Relaxed structures from a DFT study of these cases:
- MoO2Cl2 adsorbed on Ru(0001), with a full layer of H in fcc hollows
- the reaction MoO2Cl2 → MoOCl2* + O* on Ru(0001), with a full layer of H in fcc hollows
- the reaction MoO2Cl2 → MoO2Cl* + Cl* on Ru(0001), with a full layer of H in fcc hollows

They can include metastable forms and reference structures, such as a clean host or a free molecule. Learned potentials proposed many of the starting structures, and made any amorphous part.

A slab (Cl2H16MoO2Ru64), relaxed in r2SCAN+rVV10 with the first 32 atoms held:
85
Lattice="10.788 0 0 -5.394 9.3427 0 0 0 25" pbc="T T F"
Ru 0 1.557 6
Ru 2.697 1.557 6
Ru 5.394 1.557 6
Ru 8.091 1.557 6
Ru -1.348 3.893 6
Ru 1.348 3.893 6
Ru 4.045 3.893 6
Ru 6.743 3.893 6
Ru -2.697 6.228 6
Ru 0 6.228 6
Ru 2.697 6.228 6
Ru 5.394 6.228 6
Ru -4.045 8.564 6
Ru -1.348 8.564 6
Ru 1.348 8.564 6
Ru 4.045 8.564 6
Ru 1.348 0.779 8.126
Ru 4.045 0.779 8.126
Ru 6.743 0.779 8.126
Ru 9.44 0.779 8.126
Ru 0 3.114 8.126
Ru 2.697 3.114 8.126
Ru 5.394 3.114 8.126
Ru 8.091 3.114 8.126
Ru -1.348 5.45 8.126
Ru 1.348 5.45 8.126
Ru 4.045 5.45 8.126
Ru 6.743 5.45 8.126
Ru -2.697 7.786 8.126
Ru 0 7.786 8.126
Ru 2.697 7.786 8.126
Ru 5.394 7.786 8.126
Ru -0.004 1.559 10.235
Ru 2.694 1.559 10.235
Ru 5.391 1.559 10.234
Ru 8.088 1.559 10.237
Ru -1.353 3.895 10.232
Ru 1.345 3.895 10.235
Ru 4.043 3.895 10.233
Ru 6.74 3.895 10.234
Ru -2.7 6.231 10.237
Ru -0.003 6.23 10.236
Ru 2.693 6.23 10.235
Ru 5.391 6.23 10.235
Ru -4.049 8.566 10.237
Ru -1.352 8.567 10.236
Ru 1.345 8.567 10.233
Ru 4.042 8.567 10.235
Ru 1.346 0.778 12.343
Ru 4.044 0.781 12.345
Ru 6.739 0.778 12.344
Ru 9.437 0.781 12.345
Ru -0.004 3.117 12.342
Ru 2.696 3.118 12.342
Ru 5.391 3.116 12.342
Ru 8.09 3.117 12.344
Ru -1.351 5.45 12.344
Ru 4.043 5.449 12.342
Ru 6.74 5.45 12.345
Ru 1.346 5.451 12.345
Ru -2.699 7.787 12.344
Ru -0.001 7.788 12.343
Ru 2.693 7.788 12.342
Ru 5.393 7.788 12.342
H 2.701 0.02 13.368
H 5.385 0 13.383
H 8.091 0.002 13.38
H 10.783 0.003 13.378
H -1.349 2.335 13.38
H 1.345 2.349 13.364
H 4.042 2.336 13.38
H 6.74 2.337 13.376
H -2.701 4.677 13.382
H -0.001 4.672 13.379
H 2.696 4.673 13.38
H 5.392 4.675 13.38
H -1.333 6.997 13.368
H 1.347 7.009 13.379
H 4.033 7.004 13.365
H 6.73 6.995 13.368
O -2.536 7.765 15.669
Cl 1.491 1.298 16.215
Cl 5.095 7.355 16.21
Mo -3.757 8.43 16.614
O -3.32 8.19 18.212

A slab (Cl2H16MoO2Ru64), relaxed in r2SCAN+rVV10 with the first 32 atoms held:
85
Lattice="10.788 0 0 -5.394 9.3427 0 0 0 25" pbc="T T F"
Ru 0 1.557 6
Ru 2.697 1.557 6
Ru 5.394 1.557 6
Ru 8.091 1.557 6
Ru -1.348 3.893 6
Ru 1.348 3.893 6
Ru 4.045 3.893 6
Ru 6.743 3.893 6
Ru -2.697 6.228 6
Ru 0 6.228 6
Ru 2.697 6.228 6
Ru 5.394 6.228 6
Ru -4.045 8.564 6
Ru -1.348 8.564 6
Ru 1.348 8.564 6
Ru 4.045 8.564 6
Ru 1.348 0.779 8.126
Ru 4.045 0.779 8.126
Ru 6.743 0.779 8.126
Ru 9.44 0.779 8.126
Ru 0 3.114 8.126
Ru 2.697 3.114 8.126
Ru 5.394 3.114 8.126
Ru 8.091 3.114 8.126
Ru -1.348 5.45 8.126
Ru 1.348 5.45 8.126
Ru 4.045 5.45 8.126
Ru 6.743 5.45 8.126
Ru -2.697 7.786 8.126
Ru 0 7.786 8.126
Ru 2.697 7.786 8.126
Ru 5.394 7.786 8.126
Ru -0.003 1.559 10.238
Ru 2.693 1.558 10.237
Ru 5.391 1.559 10.234
Ru 8.087 1.56 10.234
Ru -1.352 3.894 10.235
Ru 1.345 3.895 10.235
Ru 4.042 3.895 10.233
Ru 6.74 3.895 10.235
Ru -2.701 6.231 10.233
Ru -0.003 6.231 10.236
Ru 2.694 6.23 10.234
Ru 5.391 6.23 10.234
Ru -4.049 8.566 10.237
Ru -1.351 8.566 10.235
Ru 1.345 8.567 10.236
Ru 4.042 8.566 10.235
Ru 1.346 0.78 12.344
Ru 4.044 0.778 12.345
Ru 6.74 0.781 12.343
Ru 9.437 0.779 12.343
Ru -0.004 3.116 12.342
Ru 2.694 3.117 12.344
Ru 5.394 3.116 12.341
Ru 8.089 3.116 12.346
Ru -1.352 5.452 12.342
Ru 1.347 5.452 12.343
Ru 4.043 5.452 12.343
Ru 6.74 5.453 12.343
Ru -2.699 7.787 12.344
Ru -0.002 7.788 12.344
Ru 2.695 7.786 12.343
Ru 5.391 7.786 12.343
H 5.392 0.004 13.381
H 8.089 0.001 13.378
H 4.043 2.334 13.362
H 6.739 2.338 13.38
H 9.43 2.332 13.377
H 1.356 2.354 13.372
H -0.004 4.685 13.369
H 2.695 4.671 13.381
H 5.389 4.673 13.378
H 8.089 4.671 13.379
H -4.047 7.015 13.381
H -1.352 7.007 13.379
H 1.346 7.008 13.378
H 4.044 7.006 13.379
H -2.677 9.333 13.373
H 5.368 9.333 13.369
O 1.245 0.423 15.653
Cl 0.006 3.357 16.204
Cl 3.651 2.483 16.296
Mo 1.542 1.765 16.622
O 1.38 1.261 18.21

A slab (Cl2H16MoO2Ru64), relaxed in r2SCAN+rVV10 with the first 32 atoms held:
85
Lattice="10.788 0 0 -5.394 9.3427 0 0 0 25" pbc="T T F"
Ru 0 1.557 6
Ru 2.697 1.557 6
Ru 5.394 1.557 6
Ru 8.091 1.557 6
Ru -1.348 3.893 6
Ru 1.348 3.893 6
Ru 4.045 3.893 6
Ru 6.743 3.893 6
Ru -2.697 6.228 6
Ru 0 6.228 6
Ru 2.697 6.228 6
Ru 5.394 6.228 6
Ru -4.045 8.564 6
Ru -1.348 8.564 6
Ru 1.348 8.564 6
Ru 4.045 8.564 6
Ru 1.348 0.779 8.126
Ru 4.045 0.779 8.126
Ru 6.743 0.779 8.126
Ru 9.44 0.779 8.126
Ru 0 3.114 8.126
Ru 2.697 3.114 8.126
Ru 5.394 3.114 8.126
Ru 8.091 3.114 8.126
Ru -1.348 5.45 8.126
Ru 1.348 5.45 8.126
Ru 4.045 5.45 8.126
Ru 6.743 5.45 8.126
Ru -2.697 7.786 8.126
Ru 0 7.786 8.126
Ru 2.697 7.786 8.126
Ru 5.394 7.786 8.126
Ru -0.003 1.559 10.236
Ru 2.694 1.56 10.237
Ru 5.391 1.559 10.235
Ru 8.087 1.559 10.235
Ru -1.352 3.895 10.234
Ru 1.346 3.896 10.237
Ru 4.041 3.894 10.237
Ru 6.739 3.896 10.234
Ru -2.701 6.23 10.234
Ru -0.004 6.231 10.234
Ru 2.694 6.231 10.235
Ru 5.391 6.23 10.234
Ru -4.049 8.566 10.234
Ru -1.352 8.566 10.234
Ru 1.345 8.566 10.235
Ru 4.042 8.566 10.235
Ru 1.346 0.779 12.342
Ru 4.044 0.781 12.344
Ru 6.74 0.78 12.344
Ru 9.436 0.78 12.344
Ru -0.003 3.116 12.342
Ru 2.696 3.116 12.345
Ru 5.392 3.116 12.343
Ru 8.088 3.116 12.343
Ru -1.352 5.452 12.341
Ru 1.348 5.453 12.346
Ru 4.044 5.451 12.342
Ru 6.74 5.452 12.345
Ru -2.699 7.786 12.342
Ru -0.002 7.787 12.343
Ru 2.695 7.788 12.343
Ru 5.392 7.786 12.343
H 2.705 0 13.369
H 5.39 0.002 13.379
H 8.09 0.002 13.379
H 1.333 2.329 13.37
H 4.059 2.326 13.372
H 6.742 2.338 13.378
H 9.429 2.332 13.373
H -2.698 4.671 13.379
H 0.002 4.683 13.368
H 2.691 4.693 13.373
H 5.389 4.671 13.38
H -4.048 7.012 13.38
H -1.352 7.007 13.379
H 1.346 7.009 13.379
H 4.045 7.01 13.378
H 5.383 9.341 13.374
O 2.834 3.191 15.688
Cl 1.542 0.27 16.21
Cl -0.345 3.495 16.205
Mo 1.624 2.483 16.616
O 2.037 2.728 18.22

A slab (Cl2H16MoO2Ru64), relaxed in r2SCAN+rVV10 with the first 32 atoms held:
85
Lattice="10.788 0 0 -5.394 9.3427 0 0 0 25" pbc="T T F"
Ru 0 1.557 6
Ru 2.697 1.557 6
Ru 5.394 1.557 6
Ru 8.091 1.557 6
Ru -1.348 3.893 6
Ru 1.348 3.893 6
Ru 4.045 3.893 6
Ru 6.743 3.893 6
Ru -2.697 6.228 6
Ru 0 6.228 6
Ru 2.697 6.228 6
Ru 5.394 6.228 6
Ru -4.045 8.564 6
Ru -1.348 8.564 6
Ru 1.348 8.564 6
Ru 4.045 8.564 6
Ru 1.348 0.779 8.126
Ru 4.045 0.779 8.126
Ru 6.743 0.779 8.126
Ru 9.44 0.779 8.126
Ru 0 3.114 8.126
Ru 2.697 3.114 8.126
Ru 5.394 3.114 8.126
Ru 8.091 3.114 8.126
Ru -1.348 5.45 8.126
Ru 1.348 5.45 8.126
Ru 4.045 5.45 8.126
Ru 6.743 5.45 8.126
Ru -2.697 7.786 8.126
Ru 0 7.786 8.126
Ru 2.697 7.786 8.126
Ru 5.394 7.786 8.126
Ru -0.005 1.561 10.226
Ru 2.697 1.559 10.232
Ru 5.393 1.559 10.22
Ru 8.087 1.56 10.236
Ru -1.357 3.898 10.228
Ru 1.346 3.893 10.234
Ru 4.046 3.893 10.229
Ru 6.743 3.893 10.241
Ru -2.697 6.235 10.249
Ru -0.008 6.231 10.238
Ru 2.693 6.23 10.233
Ru 5.391 6.229 10.228
Ru -4.045 8.561 10.239
Ru 1.344 8.568 10.225
Ru -1.359 8.561 10.262
Ru 4.053 8.562 10.257
Ru 1.339 0.784 12.333
Ru 4.051 0.802 12.343
Ru 6.734 0.78 12.334
Ru 9.436 0.79 12.344
Ru -0.012 3.115 12.34
Ru 2.693 3.122 12.34
Ru 5.378 3.093 12.334
Ru 8.095 3.104 12.34
Ru -1.33 5.443 12.338
Ru 1.345 5.457 12.342
Ru 4.029 5.455 12.331
Ru 0.007 7.785 12.347
Ru 2.686 7.787 12.342
Ru 5.384 7.792 12.314
Ru 6.724 5.494 12.397
Ru -2.731 7.784 12.391
H 5.383 4.617 13.32
H 8.081 4.664 13.317
H -1.218 6.944 13.348
H 8.089 0.001 13.372
H 2.711 0.227 13.357
H -1.348 2.344 13.393
H 1.335 2.343 13.364
H 4.045 2.349 13.391
H 6.737 2.354 13.377
H 0.005 4.66 13.38
H 2.687 4.673 13.375
H 1.352 7.008 13.391
H 4.03 7.009 13.363
H -5.372 9.34 13.379
H -0.033 9.327 13.386
H 6.488 5.846 14.019
O -3.045 7.731 14.543
Mo -3.59 6.578 15.725
O -2.541 5.272 15.755
Cl 4.986 6.064 16.078
Cl -3.327 7.659 17.701

A slab (Cl2H16MoO2Ru64), relaxed in r2SCAN+rVV10 with the first 32 atoms held:
85
Lattice="10.788 0 0 -5.394 9.3427 0 0 0 25" pbc="T T F"
Ru 0 1.557 6
Ru 2.697 1.557 6
Ru 5.394 1.557 6
Ru 8.091 1.557 6
Ru -1.348 3.893 6
Ru 1.348 3.893 6
Ru 4.045 3.893 6
Ru 6.743 3.893 6
Ru -2.697 6.228 6
Ru 0 6.228 6
Ru 2.697 6.228 6
Ru 5.394 6.228 6
Ru -4.045 8.564 6
Ru -1.348 8.564 6
Ru 1.348 8.564 6
Ru 4.045 8.564 6
Ru 1.348 0.779 8.126
Ru 4.045 0.779 8.126
Ru 6.743 0.779 8.126
Ru 9.44 0.779 8.126
Ru 0 3.114 8.126
Ru 2.697 3.114 8.126
Ru 5.394 3.114 8.126
Ru 8.091 3.114 8.126
Ru -1.348 5.45 8.126
Ru 1.348 5.45 8.126
Ru 4.045 5.45 8.126
Ru 6.743 5.45 8.126
Ru -2.697 7.786 8.126
Ru 0 7.786 8.126
Ru 2.697 7.786 8.126
Ru 5.394 7.786 8.126
Ru -0.003 1.559 10.236
Ru 2.693 1.559 10.236
Ru 5.391 1.559 10.233
Ru 8.088 1.559 10.235
Ru -1.353 3.894 10.235
Ru 1.345 3.896 10.234
Ru 4.043 3.895 10.234
Ru 6.74 3.895 10.235
Ru -2.701 6.23 10.236
Ru -0.004 6.23 10.235
Ru 2.694 6.23 10.235
Ru 5.391 6.23 10.235
Ru -4.049 8.566 10.237
Ru -1.352 8.566 10.236
Ru 1.345 8.566 10.235
Ru 4.042 8.567 10.235
Ru 1.345 0.781 12.342
Ru 4.044 0.782 12.341
Ru 6.741 0.78 12.343
Ru 9.438 0.781 12.345
Ru -0.002 3.115 12.343
Ru 2.694 3.116 12.342
Ru 5.393 3.116 12.342
Ru 8.089 3.115 12.345
Ru 4.043 5.45 12.344
Ru -1.352 5.451 12.344
Ru 1.346 5.452 12.344
Ru 6.74 5.452 12.344
Ru -2.699 7.786 12.343
Ru -0.003 7.786 12.344
Ru 2.695 7.787 12.343
Ru 5.391 7.787 12.346
H 2.708 0.005 13.36
H 8.087 0.003 13.379
H -1.347 2.336 13.38
H 4.04 2.343 13.373
H 6.738 2.335 13.38
H 1.348 2.353 13.372
H -2.699 4.675 13.38
H -0.002 4.672 13.377
H 2.694 4.67 13.38
H 5.391 4.669 13.381
H -1.342 7.005 13.378
H 1.346 7.009 13.378
H 4.042 7.006 13.378
H 6.728 7.005 13.374
H 0.003 9.339 13.37
H 5.382 9.335 13.377
O 1.366 0.956 15.743
O -2.894 7.843 15.776
Cl 4.567 0.954 16.246
Mo 2.535 0.016 16.5
Cl -3.372 9.152 18.679

A slab (Cl2H16MoO2Ru64), relaxed in r2SCAN+rVV10 with the first 32 atoms held:
85
Lattice="10.788 0 0 -5.394 9.3427 0 0 0 25" pbc="T T F"
Ru 0 1.557 6
Ru 2.697 1.557 6
Ru 5.394 1.557 6
Ru 8.091 1.557 6
Ru -1.348 3.893 6
Ru 1.348 3.893 6
Ru 4.045 3.893 6
Ru 6.743 3.893 6
Ru -2.697 6.228 6
Ru 0 6.228 6
Ru 2.697 6.228 6
Ru 5.394 6.228 6
Ru -4.045 8.564 6
Ru -1.348 8.564 6
Ru 1.348 8.564 6
Ru 4.045 8.564 6
Ru 1.348 0.779 8.126
Ru 4.045 0.779 8.126
Ru 6.743 0.779 8.126
Ru 9.44 0.779 8.126
Ru 0 3.114 8.126
Ru 2.697 3.114 8.126
Ru 5.394 3.114 8.126
Ru 8.091 3.114 8.126
Ru -1.348 5.45 8.126
Ru 1.348 5.45 8.126
Ru 4.045 5.45 8.126
Ru 6.743 5.45 8.126
Ru -2.697 7.786 8.126
Ru 0 7.786 8.126
Ru 2.697 7.786 8.126
Ru 5.394 7.786 8.126
Ru 2.69 1.561 10.228
Ru 8.092 1.56 10.224
Ru -1.346 3.892 10.226
Ru 1.337 3.894 10.231
Ru 4.047 3.891 10.227
Ru 6.737 3.891 10.231
Ru -0.003 6.225 10.23
Ru 2.692 6.224 10.235
Ru 5.389 6.231 10.222
Ru -4.051 8.567 10.241
Ru -1.349 8.568 10.232
Ru 1.344 8.571 10.232
Ru 4.044 8.572 10.231
Ru 0.005 1.565 10.258
Ru 5.385 1.558 10.252
Ru -2.695 6.235 10.253
Ru 1.365 0.743 12.339
Ru 4.034 0.753 12.349
Ru 6.75 0.774 12.342
Ru 9.414 0.751 12.336
Ru 5.428 3.132 12.335
Ru 8.062 3.115 12.323
Ru 6.725 5.447 12.333
Ru -1.353 5.466 12.338
Ru 1.348 5.491 12.323
Ru 4.059 5.468 12.328
Ru 0.019 7.772 12.333
Ru 2.695 7.789 12.336
Ru 5.365 7.77 12.332
Ru 2.713 3.131 12.433
Ru -2.696 7.806 12.353
Ru -0.027 3.131 12.494
H 4.077 2.377 13.326
H -2.715 4.729 13.346
H 2.709 4.676 13.349
H 6.711 6.97 13.347
H 5.339 9.311 13.344
H 6.717 2.33 13.386
H 9.417 2.291 13.371
H 1.333 2.384 13.366
H -0.009 4.689 13.388
H 5.395 4.671 13.394
H -1.314 6.961 13.365
H 1.353 7.023 13.388
H 4.044 7 13.383
H 0.049 9.327 13.352
H 2.692 9.34 13.393
H 2.754 3.076 14.025
Cl 2.693 0.01 14.288
Mo -0.24 3.166 15.124
O 0.175 1.628 15.674
O 0.913 4.246 15.715
Cl 8.529 3.714 16.014

A slab (H16Ru64), relaxed in r2SCAN+rVV10 with the first 32 atoms held:
80
Lattice="10.788 0 0 -5.394 9.3427 0 0 0 25" pbc="T T F"
Ru 0 1.557 6
Ru 2.697 1.557 6
Ru 5.394 1.557 6
Ru 8.091 1.557 6
Ru -1.348 3.893 6
Ru 1.348 3.893 6
Ru 4.045 3.893 6
Ru 6.743 3.893 6
Ru -2.697 6.228 6
Ru 0 6.228 6
Ru 2.697 6.228 6
Ru 5.394 6.228 6
Ru -4.045 8.564 6
Ru -1.348 8.564 6
Ru 1.348 8.564 6
Ru 4.045 8.564 6
Ru 1.348 0.779 8.126
Ru 4.045 0.779 8.126
Ru 6.743 0.779 8.126
Ru 9.44 0.779 8.126
Ru 0 3.114 8.126
Ru 2.697 3.114 8.126
Ru 5.394 3.114 8.126
Ru 8.091 3.114 8.126
Ru -1.348 5.45 8.126
Ru 1.348 5.45 8.126
Ru 4.045 5.45 8.126
Ru 6.743 5.45 8.126
Ru -2.697 7.786 8.126
Ru 0 7.786 8.126
Ru 2.697 7.786 8.126
Ru 5.394 7.786 8.126
Ru 0 1.557 10.237
Ru 2.698 1.56 10.232
Ru 5.389 1.552 10.243
Ru 8.085 1.555 10.24
Ru -1.35 3.899 10.24
Ru 1.345 3.899 10.236
Ru 4.047 3.896 10.233
Ru 6.738 3.895 10.238
Ru -2.694 6.235 10.243
Ru -0.002 6.23 10.231
Ru 2.69 6.233 10.235
Ru 5.392 6.227 10.233
Ru -4.047 8.563 10.232
Ru -1.353 8.567 10.225
Ru 1.347 8.566 10.231
Ru 4.039 8.564 10.236
Ru 1.37 0.767 12.314
Ru 4.011 0.788 12.314
Ru 6.756 0.801 12.341
Ru 9.438 0.78 12.342
Ru -0.002 3.115 12.343
Ru 2.695 3.098 12.342
Ru 5.397 3.114 12.346
Ru 8.09 3.115 12.341
Ru -1.36 5.427 12.341
Ru 1.359 5.43 12.341
Ru 6.744 5.448 12.346
Ru 4.044 5.451 12.343
Ru -2.722 7.811 12.314
Ru 2.72 7.787 12.342
Ru 5.408 7.796 12.342
Ru -0.015 7.794 12.486
H 5.386 0.016 13.354
H -1.336 2.328 13.379
H 1.36 2.325 13.372
H 4.024 2.328 13.379
H 6.739 2.333 13.388
H -2.696 4.676 13.388
H 0.004 4.675 13.387
H 2.696 4.666 13.377
H 5.388 4.675 13.381
H -4.049 7.03 13.379
H -1.366 7.007 13.354
H 1.353 7.005 13.359
H 4.05 7.011 13.377
H -5.379 9.339 13.371
H 2.697 9.337 13.387
H -0.01 7.792 14.079

A slab (Cl2H16MoO2Ru64), relaxed in r2SCAN+rVV10 with the first 32 atoms held:
85
Lattice="10.788 0 0 -5.394 9.3427 0 0 0 25" pbc="T T F"
Ru 0 1.557 6
Ru 2.697 1.557 6
Ru 5.394 1.557 6
Ru 8.091 1.557 6
Ru -1.348 3.893 6
Ru 1.348 3.893 6
Ru 4.045 3.893 6
Ru 6.743 3.893 6
Ru -2.697 6.228 6
Ru 0 6.228 6
Ru 2.697 6.228 6
Ru 5.394 6.228 6
Ru -4.045 8.564 6
Ru -1.348 8.564 6
Ru 1.348 8.564 6
Ru 4.045 8.564 6
Ru 1.348 0.779 8.126
Ru 4.045 0.779 8.126
Ru 6.743 0.779 8.126
Ru 9.44 0.779 8.126
Ru 0 3.114 8.126
Ru 2.697 3.114 8.126
Ru 5.394 3.114 8.126
Ru 8.091 3.114 8.126
Ru -1.348 5.45 8.126
Ru 1.348 5.45 8.126
Ru 4.045 5.45 8.126
Ru 6.743 5.45 8.126
Ru -2.697 7.786 8.126
Ru 0 7.786 8.126
Ru 2.697 7.786 8.126
Ru 5.394 7.786 8.126
Ru -0.006 1.56 10.227
Ru 2.699 1.56 10.232
Ru 5.4 1.554 10.228
Ru 8.086 1.552 10.233
Ru -1.352 3.899 10.226
Ru 1.35 3.886 10.235
Ru 4.043 3.885 10.238
Ru 6.737 3.896 10.238
Ru -2.696 6.223 10.235
Ru -0.006 6.232 10.234
Ru 2.688 6.23 10.229
Ru 5.399 6.23 10.24
Ru -4.05 8.563 10.228
Ru -1.35 8.566 10.222
Ru 1.346 8.571 10.227
Ru 4.047 8.567 10.241
Ru 6.749 0.793 12.336
Ru 9.437 0.758 12.34
Ru -0.016 3.125 12.346
Ru 2.707 3.147 12.337
Ru 5.383 3.112 12.339
Ru 1.374 5.432 12.33
Ru 4.048 5.445 12.337
Ru 6.721 5.459 12.342
Ru 2.716 7.791 12.331
Ru 5.363 7.768 12.343
Ru 1.408 0.737 12.39
Ru 3.979 0.759 12.389
Ru 8.096 3.106 12.363
Ru -1.347 5.416 12.359
Ru -2.725 7.862 12.374
Ru 0.016 7.78 12.457
H 1.328 2.34 13.325
H -1.36 7.011 13.325
H 8.087 0.001 13.383
H 10.777 0.008 13.376
H 4.033 2.339 13.376
H 6.718 2.323 13.363
H 9.351 2.262 13.435
H 2.689 4.668 13.399
H 5.395 4.666 13.381
H 8.075 4.681 13.381
H 1.345 7.012 13.366
H 4.043 7.008 13.386
H 6.738 7.01 13.373
H 0.011 9.34 13.36
H -0.002 4.837 13.45
O -2.694 9.34 13.743
H -0.063 7.74 14.05
Mo -1.033 3.731 14.841
O 0.259 2.999 15.587
Cl 7.939 2.829 15.905
Cl -1.182 5.746 15.924
